Relaxed structures from a DFT study of an adlayer of atomic H on Ni(111)

They can include metastable forms and reference structures, such as a clean host or a free molecule. Learned potentials proposed many of the starting structures, and made any amorphous part.

A slab (H8Ni64, net moment 35.8 μB), relaxed in rev-vdW-DF2 with the first 32 atoms held:
72
Lattice="9.8909 0 0 -4.9455 8.5658 0 0 0 20" pbc="T T F"
Ni 0 0 6
Ni 2.473 0 6
Ni 4.946 0 6
Ni 7.418 0 6
Ni -1.236 2.141 6
Ni 1.236 2.141 6
Ni 3.709 2.141 6
Ni 6.182 2.141 6
Ni -2.473 4.283 6
Ni 0 4.283 6
Ni 2.473 4.283 6
Ni 4.946 4.283 6
Ni -3.709 6.424 6
Ni -1.236 6.424 6
Ni 1.236 6.424 6
Ni 3.709 6.424 6
Ni 0 1.428 8.019
Ni 2.473 1.428 8.019
Ni 4.946 1.428 8.019
Ni 7.418 1.428 8.019
Ni -1.236 3.569 8.019
Ni 1.236 3.569 8.019
Ni 3.709 3.569 8.019
Ni 6.182 3.569 8.019
Ni -2.473 5.71 8.019
Ni 0 5.71 8.019
Ni 2.473 5.71 8.019
Ni 4.946 5.71 8.019
Ni -3.709 7.852 8.019
Ni -1.236 7.852 8.019
Ni 1.236 7.852 8.019
Ni 3.709 7.852 8.019
Ni 1.242 0.712 10.035
Ni 3.715 0.707 10.031
Ni 6.188 0.713 10.035
Ni 8.66 0.709 10.036
Ni 0.004 2.848 10.025
Ni 7.425 2.849 10.025
Ni 2.48 2.854 10.024
Ni 4.949 2.853 10.024
Ni -1.231 4.986 10.034
Ni 1.238 4.994 10.038
Ni 3.714 4.992 10.024
Ni 6.19 4.994 10.038
Ni -2.469 7.136 10.022
Ni 0.007 7.136 10.022
Ni 2.481 7.137 10.024
Ni 4.948 7.136 10.025
Ni 1.262 2.145 12.03
Ni 3.72 2.114 12.039
Ni 6.175 2.146 12.03
Ni -3.686 6.429 12.034
Ni -1.225 6.404 12.006
Ni 1.234 6.43 12.033
Ni 3.72 6.403 12.036
Ni 8.665 2.116 12.077
Ni -2.465 4.286 12.074
Ni 0.015 4.285 12.075
Ni 2.494 4.284 12.067
Ni 4.945 4.283 12.066
Ni -4.939 8.562 12.072
Ni -2.458 8.557 12.08
Ni 0.006 8.557 12.08
Ni 2.487 8.561 12.071
H 3.715 0.705 12.995
H 8.661 0.694 13.002
H -1.226 3.582 12.961
H 1.274 3.584 12.964
H 6.17 3.584 12.963
H 3.716 4.994 12.992
H -3.699 7.846 12.978
H 1.252 7.846 12.978

A slab (H10Ni64, net moment 34.5 μB), relaxed in rev-vdW-DF2 with the first 32 atoms held:
74
Lattice="9.8909 0 0 -4.9455 8.5658 0 0 0 20" pbc="T T F"
Ni 0 0 6
Ni 2.473 0 6
Ni 4.946 0 6
Ni 7.418 0 6
Ni -1.236 2.141 6
Ni 1.236 2.141 6
Ni 3.709 2.141 6
Ni 6.182 2.141 6
Ni -2.473 4.283 6
Ni 0 4.283 6
Ni 2.473 4.283 6
Ni 4.946 4.283 6
Ni -3.709 6.424 6
Ni -1.236 6.424 6
Ni 1.236 6.424 6
Ni 3.709 6.424 6
Ni 0 1.428 8.019
Ni 2.473 1.428 8.019
Ni 4.946 1.428 8.019
Ni 7.418 1.428 8.019
Ni -1.236 3.569 8.019
Ni 1.236 3.569 8.019
Ni 3.709 3.569 8.019
Ni 6.182 3.569 8.019
Ni -2.473 5.71 8.019
Ni 0 5.71 8.019
Ni 2.473 5.71 8.019
Ni 4.946 5.71 8.019
Ni -3.709 7.852 8.019
Ni -1.236 7.852 8.019
Ni 1.236 7.852 8.019
Ni 3.709 7.852 8.019
Ni 1.24 0.709 10.035
Ni 3.715 0.707 10.024
Ni 6.19 0.709 10.034
Ni 8.661 0.711 10.026
Ni 0.007 2.857 10.033
Ni 2.476 2.853 10.024
Ni 4.954 2.854 10.024
Ni 7.423 2.857 10.033
Ni 1.239 4.99 10.033
Ni 3.715 4.996 10.035
Ni 6.191 4.991 10.032
Ni -2.463 7.133 10.032
Ni 0.001 7.133 10.033
Ni 2.478 7.134 10.026
Ni 4.951 7.135 10.026
Ni -1.23 4.993 10.061
Ni -1.225 2.125 12.02
Ni 3.72 2.135 11.998
Ni -3.703 6.42 12.017
Ni 1.256 6.422 12.02
Ni 2.48 0.011 12.072
Ni 4.964 0.011 12.073
Ni 1.261 2.118 12.073
Ni 6.181 2.119 12.073
Ni 0.033 4.263 12.13
Ni 2.505 4.273 12.073
Ni 4.939 4.271 12.072
Ni 7.411 4.263 12.131
Ni -1.223 6.44 12.131
Ni 3.721 6.417 12.067
Ni -4.934 8.559 12.068
Ni 2.484 8.559 12.066
H 1.238 0.702 12.997
H 6.198 0.704 12.998
H -1.221 3.518 12.963
H 1.301 3.531 12.988
H 6.146 3.533 12.987
H 3.72 5 12.997
H -2.497 5.724 12.963
H 0.052 5.723 12.962
H 3.722 7.844 12.982
H -1.223 7.901 12.987

A slab (H10Ni64, net moment 34.5 μB), relaxed in rev-vdW-DF2 with the first 32 atoms held:
74
Lattice="9.8909 0 0 -4.9455 8.5658 0 0 0 20" pbc="T T F"
Ni 0 0 6
Ni 2.473 0 6
Ni 4.946 0 6
Ni 7.418 0 6
Ni -1.236 2.141 6
Ni 1.236 2.141 6
Ni 3.709 2.141 6
Ni 6.182 2.141 6
Ni -2.473 4.283 6
Ni 0 4.283 6
Ni 2.473 4.283 6
Ni 4.946 4.283 6
Ni -3.709 6.424 6
Ni -1.236 6.424 6
Ni 1.236 6.424 6
Ni 3.709 6.424 6
Ni 0 1.428 8.019
Ni 2.473 1.428 8.019
Ni 4.946 1.428 8.019
Ni 7.418 1.428 8.019
Ni -1.236 3.569 8.019
Ni 1.236 3.569 8.019
Ni 3.709 3.569 8.019
Ni 6.182 3.569 8.019
Ni -2.473 5.71 8.019
Ni 0 5.71 8.019
Ni 2.473 5.71 8.019
Ni 4.946 5.71 8.019
Ni -3.709 7.852 8.019
Ni -1.236 7.852 8.019
Ni 1.236 7.852 8.019
Ni 3.709 7.852 8.019
Ni 1.242 0.71 10.031
Ni 3.715 0.705 10.03
Ni 6.188 0.71 10.03
Ni 8.661 0.709 10.027
Ni 0.004 2.855 10.033
Ni 2.479 2.854 10.025
Ni 4.95 2.854 10.024
Ni 7.426 2.856 10.032
Ni -1.23 4.986 10.046
Ni 1.238 4.995 10.045
Ni 3.715 4.993 10.025
Ni 6.192 4.996 10.045
Ni -2.464 7.133 10.031
Ni 0.002 7.132 10.03
Ni 2.478 7.134 10.029
Ni 4.953 7.134 10.029
Ni 1.266 2.135 12.027
Ni 3.722 2.115 12.043
Ni 6.176 2.136 12.026
Ni 3.722 6.4 12.031
Ni 2.488 0.006 12.075
Ni 4.956 0.007 12.074
Ni 8.666 2.107 12.064
Ni 0.031 4.26 12.13
Ni 2.508 4.273 12.072
Ni 4.936 4.271 12.069
Ni 7.415 4.26 12.128
Ni -3.699 6.442 12.064
Ni -1.223 6.413 12.066
Ni 1.252 6.442 12.067
Ni -4.942 8.563 12.061
Ni 2.494 8.564 12.061
H 3.716 0.711 12.995
H 8.666 0.692 12.998
H -1.223 3.514 12.973
H 1.302 3.535 12.977
H 6.148 3.536 12.975
H 3.72 4.998 12.996
H -2.482 5.72 12.956
H 0.035 5.723 12.958
H -3.719 7.874 12.975
H 1.274 7.875 12.976

A slab (H10Ni64, net moment 34.2 μB), relaxed in rev-vdW-DF2 with the first 32 atoms held:
74
Lattice="9.8909 0 0 -4.9455 8.5658 0 0 0 20" pbc="T T F"
Ni 0 0 6
Ni 2.473 0 6
Ni 4.946 0 6
Ni 7.418 0 6
Ni -1.236 2.141 6
Ni 1.236 2.141 6
Ni 3.709 2.141 6
Ni 6.182 2.141 6
Ni -2.473 4.283 6
Ni 0 4.283 6
Ni 2.473 4.283 6
Ni 4.946 4.283 6
Ni -3.709 6.424 6
Ni -1.236 6.424 6
Ni 1.236 6.424 6
Ni 3.709 6.424 6
Ni 0 1.428 8.019
Ni 2.473 1.428 8.019
Ni 4.946 1.428 8.019
Ni 7.418 1.428 8.019
Ni -1.236 3.569 8.019
Ni 1.236 3.569 8.019
Ni 3.709 3.569 8.019
Ni 6.182 3.569 8.019
Ni -2.473 5.71 8.019
Ni 0 5.71 8.019
Ni 2.473 5.71 8.019
Ni 4.946 5.71 8.019
Ni -3.709 7.852 8.019
Ni -1.236 7.852 8.019
Ni 1.236 7.852 8.019
Ni 3.709 7.852 8.019
Ni 1.238 0.712 10.031
Ni 3.715 0.71 10.028
Ni 6.188 0.71 10.05
Ni 8.658 0.712 10.038
Ni 0.004 2.854 10.038
Ni 2.473 2.855 10.023
Ni 4.953 2.853 10.028
Ni 7.424 2.852 10.025
Ni -1.23 4.994 10.05
Ni 1.239 4.995 10.038
Ni 3.711 4.995 10.031
Ni 6.187 4.992 10.028
Ni -2.466 7.135 10.028
Ni 0.006 7.135 10.024
Ni 2.476 7.138 10.038
Ni 4.946 7.137 10.023
Ni 3.728 2.13 12.001
Ni -3.691 6.412 12.001
Ni 2.47 0.001 12.069
Ni 4.937 0.013 12.078
Ni -1.228 2.137 12.064
Ni 1.261 2.122 12.069
Ni 6.167 2.142 12.078
Ni -2.481 4.296 12.078
Ni 0.019 4.273 12.114
Ni 2.502 4.271 12.069
Ni 4.943 4.284 12.07
Ni -1.252 6.425 12.078
Ni 1.244 6.42 12.063
Ni 3.734 6.405 12.069
Ni -4.916 8.554 12.068
Ni 2.492 8.555 12.114
H 1.247 0.708 13.004
H 7.421 1.419 12.958
H 1.288 3.541 12.976
H -1.227 3.573 12.958
H 6.147 3.59 12.978
H 3.716 4.993 13.003
H 0.004 5.703 12.957
H 3.761 7.822 12.977
H -1.271 7.872 12.977
H 1.245 7.854 12.957

A slab (H10Ni64, net moment 34.3 μB), relaxed in rev-vdW-DF2 with the first 32 atoms held:
74
Lattice="9.8909 0 0 -4.9455 8.5658 0 0 0 20" pbc="T T F"
Ni 0 0 6
Ni 2.473 0 6
Ni 4.946 0 6
Ni 7.418 0 6
Ni -1.236 2.141 6
Ni 1.236 2.141 6
Ni 3.709 2.141 6
Ni 6.182 2.141 6
Ni -2.473 4.283 6
Ni 0 4.283 6
Ni 2.473 4.283 6
Ni 4.946 4.283 6
Ni -3.709 6.424 6
Ni -1.236 6.424 6
Ni 1.236 6.424 6
Ni 3.709 6.424 6
Ni 0 1.428 8.019
Ni 2.473 1.428 8.019
Ni 4.946 1.428 8.019
Ni 7.418 1.428 8.019
Ni -1.236 3.569 8.019
Ni 1.236 3.569 8.019
Ni 3.709 3.569 8.019
Ni 6.182 3.569 8.019
Ni -2.473 5.71 8.019
Ni 0 5.71 8.019
Ni 2.473 5.71 8.019
Ni 4.946 5.71 8.019
Ni -3.709 7.852 8.019
Ni -1.236 7.852 8.019
Ni 1.236 7.852 8.019
Ni 3.709 7.852 8.019
Ni 1.237 0.71 10.039
Ni 3.717 0.71 10.02
Ni 6.19 0.71 10.034
Ni 8.657 0.714 10.027
Ni 0.004 2.859 10.033
Ni 2.473 2.853 10.026
Ni 4.957 2.854 10.023
Ni 7.428 2.855 10.042
Ni 1.239 4.99 10.031
Ni 3.716 4.994 10.03
Ni 6.191 4.989 10.03
Ni -2.464 7.13 10.028
Ni 0.001 7.133 10.035
Ni 2.479 7.134 10.024
Ni 4.95 7.136 10.027
Ni -1.231 4.994 10.06
Ni 2.486 0.01 12.031
Ni 3.713 2.127 12
Ni -3.701 6.433 12.017
Ni 1.255 6.423 12.018
Ni 4.964 0.015 12.079
Ni -1.214 2.125 12.066
Ni 1.276 2.12 12.071
Ni 6.183 2.119 12.07
Ni 0.034 4.282 12.13
Ni 2.509 4.275 12.067
Ni 4.941 4.268 12.069
Ni 7.41 4.266 12.123
Ni -1.227 6.442 12.139
Ni 3.721 6.408 12.059
Ni -4.931 8.542 12.063
Ni 2.471 8.549 12.067
H 6.197 0.711 13.004
H 0.054 1.376 12.954
H -1.234 3.542 12.964
H 1.317 3.543 12.975
H 6.15 3.532 12.984
H 3.726 4.995 12.997
H -2.505 5.724 12.964
H 0.054 5.733 12.972
H 3.72 7.814 12.967
H -1.233 7.909 12.983

A slab (H12Ni64, net moment 33 μB), relaxed in rev-vdW-DF2 with the first 32 atoms held:
76
Lattice="9.8909 0 0 -4.9455 8.5658 0 0 0 20" pbc="T T F"
Ni 0 0 6
Ni 2.473 0 6
Ni 4.946 0 6
Ni 7.418 0 6
Ni -1.236 2.141 6
Ni 1.236 2.141 6
Ni 3.709 2.141 6
Ni 6.182 2.141 6
Ni -2.473 4.283 6
Ni 0 4.283 6
Ni 2.473 4.283 6
Ni 4.946 4.283 6
Ni -3.709 6.424 6
Ni -1.236 6.424 6
Ni 1.236 6.424 6
Ni 3.709 6.424 6
Ni 0 1.428 8.019
Ni 2.473 1.428 8.019
Ni 4.946 1.428 8.019
Ni 7.418 1.428 8.019
Ni -1.236 3.569 8.019
Ni 1.236 3.569 8.019
Ni 3.709 3.569 8.019
Ni 6.182 3.569 8.019
Ni -2.473 5.71 8.019
Ni 0 5.71 8.019
Ni 2.473 5.71 8.019
Ni 4.946 5.71 8.019
Ni -3.709 7.852 8.019
Ni -1.236 7.852 8.019
Ni 1.236 7.852 8.019
Ni 3.709 7.852 8.019
Ni 1.24 0.712 10.027
Ni 3.718 0.707 10.029
Ni 8.658 0.711 10.031
Ni 0.004 2.854 10.031
Ni 2.477 2.853 10.024
Ni 4.955 2.851 10.029
Ni 7.419 2.854 10.037
Ni 1.24 4.994 10.031
Ni 3.713 4.995 10.027
Ni 6.191 4.99 10.029
Ni -2.462 7.134 10.029
Ni 0.002 7.137 10.037
Ni 2.476 7.136 10.031
Ni 4.95 7.136 10.024
Ni 6.189 0.709 10.051
Ni -1.229 4.992 10.051
Ni 3.713 2.139 12.016
Ni -3.705 6.422 12.016
Ni 2.465 0.004 12.061
Ni -1.221 2.132 12.051
Ni 1.261 2.119 12.059
Ni 6.182 2.142 12.119
Ni 0.038 4.26 12.106
Ni 2.504 4.272 12.059
Ni 4.938 4.287 12.062
Ni 7.418 4.282 12.119
Ni -1.236 6.425 12.119
Ni 1.252 6.415 12.051
Ni 3.734 6.402 12.06
Ni 2.51 8.544 12.107
Ni -4.914 8.555 12.06
Ni -0.001 8.565 12.118
H 1.242 0.71 12.996
H 4.916 1.446 12.97
H 7.457 1.415 12.954
H -1.204 3.54 12.954
H 1.301 3.532 12.974
H 6.153 3.584 12.979
H 3.715 4.993 12.996
H -2.503 5.726 12.968
H 0.042 5.697 12.953
H 1.267 7.822 12.954
H 3.774 7.814 12.974
H -1.264 7.87 12.979

A slab (H12Ni64, net moment 33 μB), relaxed in rev-vdW-DF2 with the first 32 atoms held:
76
Lattice="9.8909 0 0 -4.9455 8.5658 0 0 0 20" pbc="T T F"
Ni 0 0 6
Ni 2.473 0 6
Ni 4.946 0 6
Ni 7.418 0 6
Ni -1.236 2.141 6
Ni 1.236 2.141 6
Ni 3.709 2.141 6
Ni 6.182 2.141 6
Ni -2.473 4.283 6
Ni 0 4.283 6
Ni 2.473 4.283 6
Ni 4.946 4.283 6
Ni -3.709 6.424 6
Ni -1.236 6.424 6
Ni 1.236 6.424 6
Ni 3.709 6.424 6
Ni 0 1.428 8.019
Ni 2.473 1.428 8.019
Ni 4.946 1.428 8.019
Ni 7.418 1.428 8.019
Ni -1.236 3.569 8.019
Ni 1.236 3.569 8.019
Ni 3.709 3.569 8.019
Ni 6.182 3.569 8.019
Ni -2.473 5.71 8.019
Ni 0 5.71 8.019
Ni 2.473 5.71 8.019
Ni 4.946 5.71 8.019
Ni -3.709 7.852 8.019
Ni -1.236 7.852 8.019
Ni 1.236 7.852 8.019
Ni 3.709 7.852 8.019
Ni 1.244 0.712 10.036
Ni 3.715 0.702 10.042
Ni 6.185 0.711 10.036
Ni 8.661 0.712 10.02
Ni 0.006 2.854 10.032
Ni 2.481 2.851 10.028
Ni 4.948 2.851 10.027
Ni 7.423 2.854 10.031
Ni -1.23 4.992 10.044
Ni 1.238 4.994 10.037
Ni 3.715 4.992 10.023
Ni 6.192 4.994 10.036
Ni -2.463 7.136 10.036
Ni 0.002 7.136 10.036
Ni 2.476 7.135 10.025
Ni 4.954 7.135 10.025
Ni 3.723 6.402 12.031
Ni 1.261 2.144 12.055
Ni 3.723 2.133 12.067
Ni 6.184 2.146 12.057
Ni 8.667 2.107 12.05
Ni 0.026 4.262 12.105
Ni 2.508 4.287 12.067
Ni 4.94 4.286 12.065
Ni 7.421 4.262 12.104
Ni -1.222 6.412 12.107
Ni 1.269 6.424 12.059
Ni 6.177 6.423 12.056
Ni -2.48 8.559 12.117
Ni 0.037 8.56 12.119
Ni 2.51 8.558 12.055
Ni 4.934 8.555 12.052
H 8.669 0.701 12.996
H 2.468 1.436 12.964
H 4.977 1.442 12.966
H -1.223 3.514 12.957
H 1.278 3.56 12.966
H 6.172 3.563 12.966
H 3.718 5.005 12.995
H -2.494 5.698 12.953
H 0.046 5.696 12.953
H -3.761 7.838 12.968
H -1.224 7.844 12.965
H 1.319 7.838 12.972

A slab (H12Ni64, net moment 32.8 μB), relaxed in rev-vdW-DF2 with the first 32 atoms held:
76
Lattice="9.8909 0 0 -4.9455 8.5658 0 0 0 20" pbc="T T F"
Ni 0 0 6
Ni 2.473 0 6
Ni 4.946 0 6
Ni 7.418 0 6
Ni -1.236 2.141 6
Ni 1.236 2.141 6
Ni 3.709 2.141 6
Ni 6.182 2.141 6
Ni -2.473 4.283 6
Ni 0 4.283 6
Ni 2.473 4.283 6
Ni 4.946 4.283 6
Ni -3.709 6.424 6
Ni -1.236 6.424 6
Ni 1.236 6.424 6
Ni 3.709 6.424 6
Ni 0 1.428 8.019
Ni 2.473 1.428 8.019
Ni 4.946 1.428 8.019
Ni 7.418 1.428 8.019
Ni -1.236 3.569 8.019
Ni 1.236 3.569 8.019
Ni 3.709 3.569 8.019
Ni 6.182 3.569 8.019
Ni -2.473 5.71 8.019
Ni 0 5.71 8.019
Ni 2.473 5.71 8.019
Ni 4.946 5.71 8.019
Ni -3.709 7.852 8.019
Ni -1.236 7.852 8.019
Ni 1.236 7.852 8.019
Ni 3.709 7.852 8.019
Ni 1.239 0.711 10.026
Ni 3.722 0.71 10.028
Ni 6.189 0.71 10.049
Ni 8.655 0.714 10.034
Ni 4.954 2.846 10.028
Ni 0.003 2.853 10.032
Ni 2.477 2.852 10.023
Ni -1.235 4.997 10.04
Ni 1.24 4.995 10.032
Ni 3.713 4.996 10.025
Ni 6.191 4.989 10.026
Ni -2.462 7.134 10.026
Ni 2.473 7.138 10.034
Ni 4.947 7.138 10.03
Ni 7.425 2.851 10.052
Ni 0.007 7.135 10.052
Ni 4.952 4.291 12.019
Ni 6.179 6.426 12.024
Ni -2.477 8.556 12.019
Ni 4.946 0.002 12.115
Ni -1.199 2.135 12.109
Ni 1.271 2.134 12.055
Ni 3.703 2.145 12.06
Ni 6.18 2.141 12.114
Ni 0.013 4.275 12.053
Ni 2.496 4.256 12.055
Ni 7.415 4.285 12.127
Ni -1.24 6.427 12.128
Ni 1.261 6.396 12.109
Ni 3.746 6.397 12.056
Ni -4.903 8.547 12.057
Ni 2.499 8.55 12.111
H 0.084 1.401 12.965
H 4.918 1.444 12.977
H 7.436 1.424 12.963
H 2.484 2.85 12.998
H -1.195 3.563 12.966
H 6.145 3.584 12.973
H -2.513 5.734 12.979
H 0.027 5.678 12.966
H 2.538 5.651 12.964
H 1.249 7.838 12.964
H 3.793 7.803 12.954
H -1.268 7.878 12.972

A slab (H12Ni64, net moment 32.9 μB), relaxed in rev-vdW-DF2 with the first 32 atoms held:
76
Lattice="9.8909 0 0 -4.9455 8.5658 0 0 0 20" pbc="T T F"
Ni 0 0 6
Ni 2.473 0 6
Ni 4.946 0 6
Ni 7.418 0 6
Ni -1.236 2.141 6
Ni 1.236 2.141 6
Ni 3.709 2.141 6
Ni 6.182 2.141 6
Ni -2.473 4.283 6
Ni 0 4.283 6
Ni 2.473 4.283 6
Ni 4.946 4.283 6
Ni -3.709 6.424 6
Ni -1.236 6.424 6
Ni 1.236 6.424 6
Ni 3.709 6.424 6
Ni 0 1.428 8.019
Ni 2.473 1.428 8.019
Ni 4.946 1.428 8.019
Ni 7.418 1.428 8.019
Ni -1.236 3.569 8.019
Ni 1.236 3.569 8.019
Ni 3.709 3.569 8.019
Ni 6.182 3.569 8.019
Ni -2.473 5.71 8.019
Ni 0 5.71 8.019
Ni 2.473 5.71 8.019
Ni 4.946 5.71 8.019
Ni -3.709 7.852 8.019
Ni -1.236 7.852 8.019
Ni 1.236 7.852 8.019
Ni 3.709 7.852 8.019
Ni 1.234 0.716 10.041
Ni 3.715 0.708 10.03
Ni 6.194 0.715 10.04
Ni 8.658 0.71 10.047
Ni 0.004 2.845 10.035
Ni 2.477 2.85 10.034
Ni 4.953 2.85 10.031
Ni 7.423 2.853 10.043
Ni -1.232 4.986 10.032
Ni 1.24 4.991 10.024
Ni 3.715 4.993 10.02
Ni 6.189 4.993 10.034
Ni -2.469 7.141 10.024
Ni 0.004 7.138 10.023
Ni 2.482 7.139 10.027
Ni 4.952 7.137 10.036
Ni 4.938 4.287 12.049
Ni -1.207 6.427 12.028
Ni 1.223 6.406 12.021
Ni -1.224 2.135 12.102
Ni 3.724 2.122 12.051
Ni 6.181 2.144 12.106
Ni 1.265 2.153 12.115
Ni -2.46 4.293 12.111
Ni 0.029 4.297 12.058
Ni 2.496 4.299 12.054
Ni -3.679 6.422 12.061
Ni 3.72 6.39 12.057
Ni 0 8.534 12.066
Ni 2.479 8.53 12.12
Ni 4.955 8.54 12.112
Ni -2.449 8.553 12.069
H 0.015 1.42 12.96
H 2.52 1.423 12.963
H 4.935 1.413 12.953
H 7.425 1.419 12.96
H -1.206 3.588 12.953
H 1.279 3.629 12.971
H 6.158 3.591 12.963
H 3.721 4.986 12.997
H -2.438 5.727 12.963
H -3.68 7.824 12.964
H 1.203 7.786 12.968
H 3.723 7.789 12.979

A slab (H14Ni64, net moment 31.4 μB), relaxed in rev-vdW-DF2 with the first 32 atoms held:
78
Lattice="9.8909 0 0 -4.9455 8.5658 0 0 0 20" pbc="T T F"
Ni 0 0 6
Ni 2.473 0 6
Ni 4.946 0 6
Ni 7.418 0 6
Ni -1.236 2.141 6
Ni 1.236 2.141 6
Ni 3.709 2.141 6
Ni 6.182 2.141 6
Ni -2.473 4.283 6
Ni 0 4.283 6
Ni 2.473 4.283 6
Ni 4.946 4.283 6
Ni -3.709 6.424 6
Ni -1.236 6.424 6
Ni 1.236 6.424 6
Ni 3.709 6.424 6
Ni 0 1.428 8.019
Ni 2.473 1.428 8.019
Ni 4.946 1.428 8.019
Ni 7.418 1.428 8.019
Ni -1.236 3.569 8.019
Ni 1.236 3.569 8.019
Ni 3.709 3.569 8.019
Ni 6.182 3.569 8.019
Ni -2.473 5.71 8.019
Ni 0 5.71 8.019
Ni 2.473 5.71 8.019
Ni 4.946 5.71 8.019
Ni -3.709 7.852 8.019
Ni -1.236 7.852 8.019
Ni 1.236 7.852 8.019
Ni 3.709 7.852 8.019
Ni 1.24 0.712 10.044
Ni 3.715 0.706 10.035
Ni 6.189 0.711 10.043
Ni 8.661 0.711 10.037
Ni 2.477 2.849 10.03
Ni 4.953 2.849 10.029
Ni 0.005 2.851 10.037
Ni 7.425 2.852 10.037
Ni -1.23 4.992 10.044
Ni 1.239 4.993 10.029
Ni 3.715 4.994 10.02
Ni 6.191 4.993 10.029
Ni -2.463 7.138 10.035
Ni 0.001 7.137 10.034
Ni 2.477 7.138 10.029
Ni 4.952 7.138 10.03
Ni 3.723 2.14 12.049
Ni -3.701 6.413 12.049
Ni -1.222 2.133 12.09
Ni 1.263 2.147 12.099
Ni 6.183 2.146 12.099
Ni 0.032 4.28 12.099
Ni 2.508 4.289 12.053
Ni 4.938 4.287 12.051
Ni 7.415 4.279 12.099
Ni -1.223 6.414 12.111
Ni 1.254 6.414 12.051
Ni 3.721 6.391 12.054
Ni 2.491 8.54 12.099
Ni 4.954 8.54 12.099
Ni -2.462 8.559 12.111
Ni 0.016 8.559 12.111
H 0.017 1.418 12.949
H 7.429 1.42 12.95
H -1.224 3.563 12.95
H 2.502 1.447 12.962
H 4.946 1.451 12.963
H 1.294 3.584 12.968
H 6.153 3.586 12.965
H 3.721 4.99 12.998
H -2.493 5.699 12.963
H 0.044 5.699 12.964
H -3.711 7.817 12.962
H -1.224 7.845 12.977
H 1.268 7.82 12.964
H 3.725 7.795 12.968

A slab (H14Ni64, net moment 31.3 μB), relaxed in rev-vdW-DF2 with the first 32 atoms held:
78
Lattice="9.8909 0 0 -4.9455 8.5658 0 0 0 20" pbc="T T F"
Ni 0 0 6
Ni 2.473 0 6
Ni 4.946 0 6
Ni 7.418 0 6
Ni -1.236 2.141 6
Ni 1.236 2.141 6
Ni 3.709 2.141 6
Ni 6.182 2.141 6
Ni -2.473 4.283 6
Ni 0 4.283 6
Ni 2.473 4.283 6
Ni 4.946 4.283 6
Ni -3.709 6.424 6
Ni -1.236 6.424 6
Ni 1.236 6.424 6
Ni 3.709 6.424 6
Ni 0 1.428 8.019
Ni 2.473 1.428 8.019
Ni 4.946 1.428 8.019
Ni 7.418 1.428 8.019
Ni -1.236 3.569 8.019
Ni 1.236 3.569 8.019
Ni 3.709 3.569 8.019
Ni 6.182 3.569 8.019
Ni -2.473 5.71 8.019
Ni 0 5.71 8.019
Ni 2.473 5.71 8.019
Ni 4.946 5.71 8.019
Ni -3.709 7.852 8.019
Ni -1.236 7.852 8.019
Ni 1.236 7.852 8.019
Ni 3.709 7.852 8.019
Ni 1.242 0.711 10.035
Ni 3.713 0.711 10.036
Ni 6.186 0.705 10.031
Ni 8.66 0.705 10.03
Ni 0.007 2.852 10.029
Ni 2.477 2.852 10.037
Ni 4.949 2.852 10.029
Ni 7.423 2.85 10.021
Ni -1.227 4.997 10.025
Ni 1.247 4.998 10.032
Ni 3.709 4.998 10.032
Ni 6.183 4.997 10.024
Ni -2.467 7.136 10.038
Ni 0.003 7.136 10.041
Ni 2.477 7.137 10.044
Ni 4.952 7.136 10.041
Ni -1.234 2.161 12.046
Ni 6.206 2.162 12.046
Ni -0.002 4.269 12.049
Ni 7.43 4.254 12.015
Ni 7.431 0.008 12.109
Ni 1.236 2.142 12.091
Ni 3.735 2.142 12.09
Ni 2.486 4.274 12.104
Ni 4.972 4.269 12.051
Ni -3.692 6.395 12.103
Ni -1.229 6.395 12.103
Ni 1.246 6.418 12.103
Ni 3.724 6.417 12.103
Ni -4.932 8.562 12.096
Ni -2.46 8.557 12.087
Ni 0.012 8.563 12.096
H 2.485 1.425 12.945
H -0.011 1.453 12.949
H 4.982 1.45 12.948
H 7.431 1.498 12.957
H 1.214 3.558 12.958
H 3.755 3.557 12.96
H -2.458 5.641 12.961
H -0.001 5.674 12.961
H 2.483 5.706 12.969
H 4.972 5.675 12.963
H -3.691 7.842 12.956
H -1.226 7.839 12.955
H 1.246 7.85 12.968
H 3.725 7.852 12.969

A slab (H14Ni64, net moment 31.2 μB), relaxed in rev-vdW-DF2 with the first 32 atoms held:
78
Lattice="9.8909 0 0 -4.9455 8.5658 0 0 0 20" pbc="T T F"
Ni 0 0 6
Ni 2.473 0 6
Ni 4.946 0 6
Ni 7.418 0 6
Ni -1.236 2.141 6
Ni 1.236 2.141 6
Ni 3.709 2.141 6
Ni 6.182 2.141 6
Ni -2.473 4.283 6
Ni 0 4.283 6
Ni 2.473 4.283 6
Ni 4.946 4.283 6
Ni -3.709 6.424 6
Ni -1.236 6.424 6
Ni 1.236 6.424 6
Ni 3.709 6.424 6
Ni 0 1.428 8.019
Ni 2.473 1.428 8.019
Ni 4.946 1.428 8.019
Ni 7.418 1.428 8.019
Ni -1.236 3.569 8.019
Ni 1.236 3.569 8.019
Ni 3.709 3.569 8.019
Ni 6.182 3.569 8.019
Ni -2.473 5.71 8.019
Ni 0 5.71 8.019
Ni 2.473 5.71 8.019
Ni 4.946 5.71 8.019
Ni -3.709 7.852 8.019
Ni -1.236 7.852 8.019
Ni 1.236 7.852 8.019
Ni 3.709 7.852 8.019
Ni 1.237 0.705 10.029
Ni 3.709 0.711 10.038
Ni 6.182 0.705 10.03
Ni 8.654 0.711 10.039
Ni 0 2.852 10.03
Ni 2.473 2.851 10.03
Ni 4.945 2.852 10.03
Ni 7.419 2.852 10.03
Ni -1.236 5 10.024
Ni 1.236 4.995 10.033
Ni 3.709 5 10.024
Ni 6.182 4.995 10.033
Ni -2.473 7.136 10.042
Ni 0 7.136 10.041
Ni 2.473 7.137 10.042
Ni 4.945 7.136 10.042
Ni 1.236 2.151 12.046
Ni 6.182 2.152 12.047
Ni -1.236 2.151 12.096
Ni 3.709 2.151 12.096
Ni 0.01 4.266 12.056
Ni 2.462 4.266 12.055
Ni 4.956 4.266 12.056
Ni 7.408 4.266 12.056
Ni -1.236 6.412 12.109
Ni 1.237 6.401 12.1
Ni 3.709 6.412 12.109
Ni 6.182 6.401 12.099
Ni -4.944 8.563 12.099
Ni -2.474 8.564 12.099
Ni 0.001 8.564 12.099
Ni 2.472 8.564 12.099
H 0.013 1.454 12.952
H 2.459 1.455 12.952
H 4.96 1.455 12.953
H 7.404 1.454 12.953
H -1.236 3.563 12.957
H 3.709 3.563 12.958
H -2.49 5.672 12.964
H 0.017 5.672 12.965
H 2.456 5.672 12.965
H 4.963 5.671 12.965
H -3.71 7.84 12.96
H 1.236 7.839 12.959
H -1.236 7.85 12.968
H 3.71 7.851 12.968
